Relaxed structures from a DFT study of CuO(hfac) adsorbed on Cu(111)

They can include metastable forms and reference structures, such as a clean host or a free molecule. Learned potentials proposed many of the starting structures, and made any amorphous part.

A slab (C5Cu101F6HO3), relaxed in rev-vdW-DF2 with the first 50 atoms held:
116
Lattice="12.7551 0 0 -6.3776 11.0463 0 0 0 25" pbc="T T F"
Cu 1.275 0.736 6
Cu 3.826 0.736 6
Cu 6.378 0.736 6
Cu 8.929 0.736 6
Cu 11.48 0.736 6
Cu 0 2.946 6
Cu 2.551 2.946 6
Cu 5.102 2.946 6
Cu 7.653 2.946 6
Cu 10.204 2.946 6
Cu -1.276 5.155 6
Cu 1.275 5.155 6
Cu 3.826 5.155 6
Cu 6.378 5.155 6
Cu 8.929 5.155 6
Cu -2.551 7.364 6
Cu 0 7.364 6
Cu 2.551 7.364 6
Cu 5.102 7.364 6
Cu 7.653 7.364 6
Cu -3.827 9.573 6
Cu -1.276 9.573 6
Cu 1.275 9.573 6
Cu 3.826 9.573 6
Cu 6.378 9.573 6
Cu 0 0 8.083
Cu 2.551 0 8.083
Cu 5.102 0 8.083
Cu 7.653 0 8.083
Cu 10.204 0 8.083
Cu -1.276 2.209 8.083
Cu 1.276 2.209 8.083
Cu 3.826 2.209 8.083
Cu 6.378 2.209 8.083
Cu 8.929 2.209 8.083
Cu -2.551 4.418 8.083
Cu 0 4.418 8.083
Cu 2.551 4.418 8.083
Cu 5.102 4.418 8.083
Cu 7.653 4.418 8.083
Cu -3.827 6.628 8.083
Cu -1.276 6.628 8.083
Cu 1.275 6.628 8.083
Cu 3.826 6.628 8.083
Cu 6.378 6.628 8.083
Cu -5.102 8.837 8.083
Cu -2.551 8.837 8.083
Cu 0 8.837 8.083
Cu 2.551 8.837 8.083
Cu 5.102 8.837 8.083
Cu 2.549 1.478 10.146
Cu 7.653 1.476 10.145
Cu 3.82 3.687 10.146
Cu 6.369 3.688 10.145
Cu -2.556 5.893 10.147
Cu 0.003 5.891 10.146
Cu 2.552 5.891 10.14
Cu 5.095 5.893 10.15
Cu 7.642 5.896 10.143
Cu 1.276 8.098 10.146
Cu 3.826 8.1 10.146
Cu 6.37 8.099 10.141
Cu -5.107 10.31 10.147
Cu 2.554 10.307 10.145
Cu -0.008 1.477 10.174
Cu 5.098 1.477 10.15
Cu 10.211 1.477 10.157
Cu -1.274 3.679 10.168
Cu 1.254 3.673 10.183
Cu 8.94 3.678 10.167
Cu -3.83 8.103 10.151
Cu -1.277 8.104 10.152
Cu -2.553 10.312 10.153
Cu -0.003 10.313 10.153
Cu 5.1 10.325 10.174
Cu 1.318 0.714 12.194
Cu 3.832 0.74 12.219
Cu 6.359 0.739 12.218
Cu 8.885 0.714 12.171
Cu 2.562 2.95 12.214
Cu 5.092 2.953 12.218
Cu 7.618 2.953 12.196
Cu -1.279 5.213 12.187
Cu 1.282 5.173 12.206
Cu 3.821 5.16 12.213
Cu 6.362 5.162 12.212
Cu 8.903 5.192 12.201
Cu -2.558 7.382 12.216
Cu 0 7.375 12.21
Cu 2.548 7.363 12.206
Cu 5.094 7.36 12.214
Cu 7.644 7.369 12.213
Cu 6.39 9.546 12.208
Cu -3.823 9.569 12.219
Cu -1.281 9.579 12.214
Cu 1.261 9.562 12.2
Cu 3.817 9.551 12.215
Cu 11.494 0.644 12.276
Cu 0.049 2.983 12.31
Cu 10.134 3.017 12.251
O 11.43 2.202 13.479
Cu 10.065 1.271 14.338
O 8.907 2.866 15.178
O 2.62 10.999 15.156
F 1.031 8.88 15.277
F 7.341 4.976 15.416
C 7.762 2.621 15.627
C 7.841 0.156 15.657
F 5.599 3.685 15.685
C 7.172 1.359 15.862
C 6.905 3.855 16.02
C 0.774 9.902 16.125
F -0.569 10.033 16.213
H 6.164 1.325 16.269
F 1.237 9.548 17.346
F 6.96 4.052 17.359

A slab (C5Cu101F6HO3), relaxed in rev-vdW-DF2 with the first 50 atoms held:
116
Lattice="12.7551 0 0 -6.3776 11.0463 0 0 0 25" pbc="T T F"
Cu 1.275 0.736 6
Cu 3.826 0.736 6
Cu 6.378 0.736 6
Cu 8.929 0.736 6
Cu 11.48 0.736 6
Cu 0 2.946 6
Cu 2.551 2.946 6
Cu 5.102 2.946 6
Cu 7.653 2.946 6
Cu 10.204 2.946 6
Cu -1.276 5.155 6
Cu 1.275 5.155 6
Cu 3.826 5.155 6
Cu 6.378 5.155 6
Cu 8.929 5.155 6
Cu -2.551 7.364 6
Cu 0 7.364 6
Cu 2.551 7.364 6
Cu 5.102 7.364 6
Cu 7.653 7.364 6
Cu -3.827 9.573 6
Cu -1.276 9.573 6
Cu 1.275 9.573 6
Cu 3.826 9.573 6
Cu 6.378 9.573 6
Cu 0 0 8.083
Cu 2.551 0 8.083
Cu 5.102 0 8.083
Cu 7.653 0 8.083
Cu 10.204 0 8.083
Cu -1.276 2.209 8.083
Cu 1.276 2.209 8.083
Cu 3.826 2.209 8.083
Cu 6.378 2.209 8.083
Cu 8.929 2.209 8.083
Cu -2.551 4.418 8.083
Cu 0 4.418 8.083
Cu 2.551 4.418 8.083
Cu 5.102 4.418 8.083
Cu 7.653 4.418 8.083
Cu -3.827 6.628 8.083
Cu -1.276 6.628 8.083
Cu 1.275 6.628 8.083
Cu 3.826 6.628 8.083
Cu 6.378 6.628 8.083
Cu -5.102 8.837 8.083
Cu -2.551 8.837 8.083
Cu 0 8.837 8.083
Cu 2.551 8.837 8.083
Cu 5.102 8.837 8.083
Cu 0.001 1.473 10.137
Cu 2.544 1.475 10.147
Cu 5.091 1.475 10.142
Cu 7.648 1.475 10.145
Cu 10.205 1.474 10.144
Cu -1.278 3.68 10.141
Cu 3.82 3.68 10.14
Cu 6.375 3.684 10.149
Cu -2.554 5.895 10.146
Cu 5.097 5.893 10.143
Cu -3.833 8.107 10.148
Cu -1.28 8.107 10.14
Cu 6.377 8.107 10.145
Cu -5.109 10.314 10.142
Cu -2.557 10.315 10.148
Cu 1.274 3.698 10.174
Cu 8.925 3.686 10.15
Cu 0.014 5.883 10.171
Cu 2.538 5.894 10.19
Cu 7.652 5.894 10.152
Cu 1.28 8.104 10.151
Cu 3.826 8.107 10.156
Cu 0.011 10.304 10.169
Cu 2.551 10.305 10.17
Cu 5.08 10.301 10.183
Cu 1.269 0.739 12.205
Cu 3.815 0.74 12.216
Cu 6.354 0.771 12.202
Cu 8.924 0.796 12.186
Cu 11.481 0.751 12.203
Cu -0.019 2.936 12.191
Cu 2.553 2.932 12.201
Cu 5.098 2.945 12.212
Cu 7.646 2.962 12.216
Cu 10.199 2.958 12.213
Cu -1.307 5.144 12.194
Cu 3.857 5.128 12.195
Cu 6.385 5.151 12.218
Cu 8.92 5.16 12.216
Cu 2.583 7.296 12.211
Cu 5.148 7.345 12.188
Cu -2.575 7.366 12.206
Cu -0.058 7.361 12.161
Cu 7.657 7.369 12.217
Cu -3.838 9.582 12.215
Cu -1.308 9.585 12.217
Cu 6.385 9.578 12.213
Cu 1.264 5.135 12.334
Cu 1.213 9.649 12.258
Cu 3.865 9.618 12.312
O 2.511 8.768 13.498
Cu 1.008 8.107 14.317
O 1.3 5.6 14.476
F 0.09 2.667 15.228
F 2.203 3.236 15.24
C 0.591 5.013 15.343
O -0.54 7.824 15.292
F -3.292 7.489 15.617
C 0.991 3.562 15.724
C -1.035 6.814 15.885
C -0.547 5.51 15.998
C -2.38 7.154 16.564
H -1.085 4.833 16.658
F 1.02 3.398 17.066
F -2.889 6.124 17.275
F -2.243 8.206 17.396

A slab (C5Cu101F6HO3), relaxed in rev-vdW-DF2 with the first 50 atoms held:
116
Lattice="12.7551 0 0 -6.3776 11.0463 0 0 0 25" pbc="T T F"
Cu 1.275 0.736 6
Cu 3.826 0.736 6
Cu 6.378 0.736 6
Cu 8.929 0.736 6
Cu 11.48 0.736 6
Cu 0 2.946 6
Cu 2.551 2.946 6
Cu 5.102 2.946 6
Cu 7.653 2.946 6
Cu 10.204 2.946 6
Cu -1.276 5.155 6
Cu 1.275 5.155 6
Cu 3.826 5.155 6
Cu 6.378 5.155 6
Cu 8.929 5.155 6
Cu -2.551 7.364 6
Cu 0 7.364 6
Cu 2.551 7.364 6
Cu 5.102 7.364 6
Cu 7.653 7.364 6
Cu -3.827 9.573 6
Cu -1.276 9.573 6
Cu 1.275 9.573 6
Cu 3.826 9.573 6
Cu 6.378 9.573 6
Cu 0 0 8.083
Cu 2.551 0 8.083
Cu 5.102 0 8.083
Cu 7.653 0 8.083
Cu 10.204 0 8.083
Cu -1.276 2.209 8.083
Cu 1.276 2.209 8.083
Cu 3.826 2.209 8.083
Cu 6.378 2.209 8.083
Cu 8.929 2.209 8.083
Cu -2.551 4.418 8.083
Cu 0 4.418 8.083
Cu 2.551 4.418 8.083
Cu 5.102 4.418 8.083
Cu 7.653 4.418 8.083
Cu -3.827 6.628 8.083
Cu -1.276 6.628 8.083
Cu 1.275 6.628 8.083
Cu 3.826 6.628 8.083
Cu 6.378 6.628 8.083
Cu -5.102 8.837 8.083
Cu -2.551 8.837 8.083
Cu 0 8.837 8.083
Cu 2.551 8.837 8.083
Cu 5.102 8.837 8.083
Cu 2.544 1.476 10.148
Cu 5.098 1.479 10.145
Cu -1.276 3.683 10.147
Cu 1.279 3.684 10.139
Cu 3.825 3.68 10.15
Cu 6.371 3.682 10.147
Cu 8.922 3.684 10.146
Cu -0.002 5.891 10.148
Cu 2.55 5.885 10.14
Cu 5.096 5.889 10.143
Cu 7.648 5.891 10.149
Cu 1.273 8.099 10.147
Cu 6.372 8.103 10.145
Cu -5.105 10.318 10.145
Cu -2.553 10.314 10.149
Cu -0.005 10.316 10.146
Cu -0.017 1.47 10.174
Cu 7.673 1.463 10.184
Cu 10.202 1.467 10.177
Cu -2.555 5.893 10.152
Cu -3.831 8.101 10.153
Cu -1.281 8.101 10.152
Cu 3.819 8.111 10.165
Cu 2.549 10.317 10.167
Cu 5.092 10.316 10.153
Cu 1.288 0.747 12.222
Cu 3.821 0.746 12.211
Cu 6.353 0.742 12.209
Cu 5.093 2.95 12.216
Cu 0.012 2.983 12.202
Cu 2.549 2.954 12.213
Cu 7.635 2.966 12.211
Cu 10.196 3.006 12.19
Cu 3.819 5.149 12.207
Cu -1.278 5.171 12.215
Cu 1.268 5.156 12.208
Cu 6.368 5.155 12.216
Cu 8.918 5.169 12.218
Cu 2.524 7.332 12.198
Cu 5.105 7.342 12.198
Cu -2.56 7.366 12.216
Cu -0.017 7.356 12.215
Cu 7.652 7.356 12.218
Cu 3.789 9.48 12.235
Cu -3.818 9.575 12.206
Cu -1.29 9.574 12.212
Cu 1.22 9.55 12.187
Cu 6.411 9.554 12.174
Cu 8.873 0.773 12.323
Cu 11.539 0.817 12.277
O 3.861 10.992 13.474
Cu 5.356 10.307 14.34
O 4.554 8.476 15.135
O -5.75 10.061 15.206
F -3.087 9.543 15.28
F 3.516 6.075 15.418
F 5.52 5.23 15.629
C 5.331 7.632 15.638
C 7.399 8.975 15.751
C 6.702 7.787 15.949
C 4.711 6.256 16.006
C -3.902 9.069 16.256
H 7.226 6.95 16.404
F -3.405 7.878 16.656
F 4.538 6.165 17.347
F -3.828 9.924 17.3

A slab (C5Cu101F6HO3), relaxed in rev-vdW-DF2 with the first 50 atoms held:
116
Lattice="12.7551 0 0 -6.3776 11.0463 0 0 0 25" pbc="T T F"
Cu 1.275 0.736 6
Cu 3.826 0.736 6
Cu 6.378 0.736 6
Cu 8.929 0.736 6
Cu 11.48 0.736 6
Cu 0 2.946 6
Cu 2.551 2.946 6
Cu 5.102 2.946 6
Cu 7.653 2.946 6
Cu 10.204 2.946 6
Cu -1.276 5.155 6
Cu 1.275 5.155 6
Cu 3.826 5.155 6
Cu 6.378 5.155 6
Cu 8.929 5.155 6
Cu -2.551 7.364 6
Cu 0 7.364 6
Cu 2.551 7.364 6
Cu 5.102 7.364 6
Cu 7.653 7.364 6
Cu -3.827 9.573 6
Cu -1.276 9.573 6
Cu 1.275 9.573 6
Cu 3.826 9.573 6
Cu 6.378 9.573 6
Cu 0 0 8.083
Cu 2.551 0 8.083
Cu 5.102 0 8.083
Cu 7.653 0 8.083
Cu 10.204 0 8.083
Cu -1.276 2.209 8.083
Cu 1.276 2.209 8.083
Cu 3.826 2.209 8.083
Cu 6.378 2.209 8.083
Cu 8.929 2.209 8.083
Cu -2.551 4.418 8.083
Cu 0 4.418 8.083
Cu 2.551 4.418 8.083
Cu 5.102 4.418 8.083
Cu 7.653 4.418 8.083
Cu -3.827 6.628 8.083
Cu -1.276 6.628 8.083
Cu 1.275 6.628 8.083
Cu 3.826 6.628 8.083
Cu 6.378 6.628 8.083
Cu -5.102 8.837 8.083
Cu -2.551 8.837 8.083
Cu 0 8.837 8.083
Cu 2.551 8.837 8.083
Cu 5.102 8.837 8.083
Cu 2.541 1.477 10.145
Cu 5.099 1.472 10.145
Cu 7.657 1.472 10.145
Cu 10.203 1.474 10.146
Cu -1.275 3.682 10.141
Cu 1.268 3.685 10.146
Cu 8.931 3.683 10.146
Cu -2.55 5.889 10.146
Cu 2.545 5.891 10.147
Cu -3.831 8.104 10.146
Cu 3.824 8.105 10.147
Cu -5.112 10.318 10.143
Cu 5.1 10.317 10.142
Cu -0.005 1.478 10.15
Cu 3.821 3.683 10.15
Cu 6.374 3.683 10.152
Cu -0.003 5.915 10.183
Cu 5.098 5.892 10.153
Cu 7.649 5.891 10.152
Cu -1.272 8.101 10.168
Cu 1.268 8.105 10.174
Cu 6.374 8.103 10.151
Cu -2.542 10.303 10.167
Cu -0.001 10.302 10.157
Cu 2.537 10.304 10.174
Cu 1.261 0.746 12.212
Cu 11.479 0.745 12.214
Cu 3.802 0.764 12.196
Cu 6.374 0.786 12.172
Cu 8.942 0.756 12.216
Cu -0.008 2.948 12.213
Cu 10.203 2.949 12.206
Cu 2.539 2.951 12.218
Cu 5.091 2.961 12.219
Cu 7.655 2.964 12.2
Cu -1.289 5.141 12.206
Cu 1.277 5.144 12.214
Cu 3.826 5.149 12.219
Cu 6.37 5.157 12.214
Cu 8.919 5.15 12.209
Cu -2.603 7.338 12.187
Cu 2.592 7.339 12.194
Cu 5.107 7.363 12.219
Cu 7.634 7.362 12.216
Cu -3.872 9.577 12.201
Cu 3.856 9.576 12.208
Cu 6.369 9.579 12.213
Cu -0.008 7.304 12.311
Cu -1.373 9.6 12.251
Cu 1.362 9.606 12.273
O -0.022 8.887 13.479
Cu 0.124 10.533 14.339
O 7.145 1.046 15.174
O -1.842 10.791 15.159
F 8.183 3.508 15.269
F 1.937 0.102 15.421
C 4.207 0.859 15.63
C 6.416 1.957 15.693
F 2.24 2.253 15.657
C 5.039 1.97 15.895
C 2.711 1.028 16.014
C 7.237 3.17 16.178
H 4.589 2.864 16.321
F 6.473 4.263 16.397
F 7.87 2.868 17.334
F 2.559 0.909 17.354
